Relaxed structures: Hg0.4375Zn0.5625S/Zn0.5Cd0.125Mg0.375S0.75Se0.125Te0.125 on GaAs(001)

Each layer is strained to the substrate's lattice, and an alloy is one quasirandom cell.

Bulk Zn0.5Cd0.125Mg0.375S0.75Se0.125Te0.125, strained in its (001) plane (2 Cd, 6 Mg, 12 S, 2 Se, 2 Te and 8 Zn atoms), relaxed in r2SCAN+rVV10:
32
Lattice="7.9917 0 0 0 7.9917 0 0 0 11.3234" pbc="T T T"
Zn 3.913 3.91 0.679
Mg 3.992 0.06 0.767
Zn 0.087 3.783 0.797
Zn 0.037 0.216 0.889
S 6.051 0.144 2.144
S 2.027 3.89 2.107
Se 5.972 3.855 2.062
S 1.975 0.102 2.171
Mg 1.971 5.988 3.428
Zn 2.011 2.006 3.495
Zn 6.019 1.971 3.588
Cd 6.045 6.013 3.555
S 0.051 2.037 4.835
S 3.98 1.961 4.768
S 3.896 6.033 4.921
S 0.126 5.948 5.023
Mg 3.824 3.939 6.147
Zn 0.142 3.928 6.241
Mg 0.061 0.055 6.319
Mg 3.937 0.064 6.288
S 1.968 3.817 7.711
Te 6.022 3.943 7.735
S 2.018 0.147 7.773
Se 5.976 0.106 7.809
Cd 2.078 5.959 9.063
Zn 1.987 1.989 9.225
Mg 5.788 6.106 9.313
Zn 6.011 1.973 9.41
S 0.054 1.97 10.649
S 3.946 2.025 10.593
S 3.939 5.946 10.829
Te 7.987 6.019 10.841

A superlattice of the two layers (3 Cd, 10 Hg, 8 Mg, 43 S, 3 Se, 2 Te and 27 Zn atoms), relaxed in r2SCAN:
96
Lattice="7.9917 0 0 0 7.9917 0 0 0 33.5742" pbc="T T T"
Zn 4.009 4.011 0.619
Hg 7.967 0.025 0.69
Hg 7.944 3.98 0.691
Zn 4.005 7.979 0.677
S 2.135 4.095 2.015
S 5.867 0.013 2.144
S 5.835 3.987 2.104
S 2.123 7.886 2.073
Zn 5.92 2.021 3.414
Zn 2.071 5.966 3.403
Zn 5.942 5.977 3.391
Hg 2.048 2.013 3.496
S 0 5.867 4.588
S 7.829 2.119 4.766
S 4.012 5.987 4.762
S 4.153 1.99 4.935
Zn 4.026 4.034 6.102
Zn 7.946 4.049 6.088
Zn 4.031 7.934 6.101
Hg 7.931 7.923 6.122
S 2.001 4.005 7.299
S 5.974 4.149 7.445
S 2.131 7.99 7.423
S 5.832 7.856 7.581
Hg 2.137 2.049 8.95
Hg 5.941 2.055 8.899
Zn 5.929 5.964 8.944
Hg 2.124 5.959 8.984
S 7.875 5.982 10.207
S 0.024 1.989 10.377
S 4.169 5.958 10.517
S 4.036 1.998 10.678
Zn 4.052 4.023 11.897
Hg 7.926 4.043 11.865
Zn 4.063 7.932 11.866
Hg 7.908 7.925 11.866
S 2.112 4.147 13.202
S 2.12 7.797 13.178
S 5.885 4.005 13.376
S 5.867 7.97 13.389
Hg 2.031 1.962 14.506
Zn 5.96 2.006 14.633
Zn 2.031 5.978 14.648
Zn 5.964 5.973 14.685
S 0.014 6.006 15.921
S 4.094 2.035 16.022
S 7.899 1.989 15.951
S 3.983 5.949 15.99
Zn 0.053 3.992 17.2
Mg 4.014 0.006 17.35
Zn 7.97 0.013 17.258
Zn 3.95 3.984 17.281
S 1.908 0.033 18.606
S 1.976 3.94 18.576
Se 6.023 3.942 18.605
S 6.083 0.065 18.662
Zn 1.956 1.984 19.916
Zn 6.046 1.964 20.033
Mg 1.957 5.986 19.968
Cd 6.045 6.023 20.192
S 3.961 1.959 21.201
S 0.052 2.025 21.342
S 3.865 6.039 21.483
S 0.15 5.958 21.598
Mg 3.815 3.908 22.66
Mg 3.929 0.105 22.81
Zn 0.142 3.914 22.776
Mg 0.074 0.07 22.878
S 1.97 3.817 24.243
Se 5.972 0.099 24.348
S 2.026 0.158 24.32
Te 6.014 3.934 24.266
Cd 2.061 5.959 25.615
Zn 1.977 2.003 25.778
Mg 5.805 6.098 25.87
Zn 6.021 1.97 25.961
S 3.94 2.038 27.124
S 0.061 1.979 27.23
Te 0.002 6.02 27.439
S 3.939 5.956 27.367
Zn 3.909 3.914 28.545
Mg 3.954 0.086 28.62
Zn 0.096 3.78 28.748
Zn 0.062 0.229 28.823
S 5.999 0.193 29.989
Se 5.936 3.832 29.954
S 2.068 3.882 30.043
S 2.02 0.115 30.118
Cd 5.963 6.05 31.346
Mg 2.061 5.982 31.38
Zn 2.079 2.015 31.489
Zn 5.919 1.959 31.518
S 0.004 2.006 32.649
S 0.066 5.997 32.717
S 3.996 1.984 32.911
S 3.972 6.013 32.93
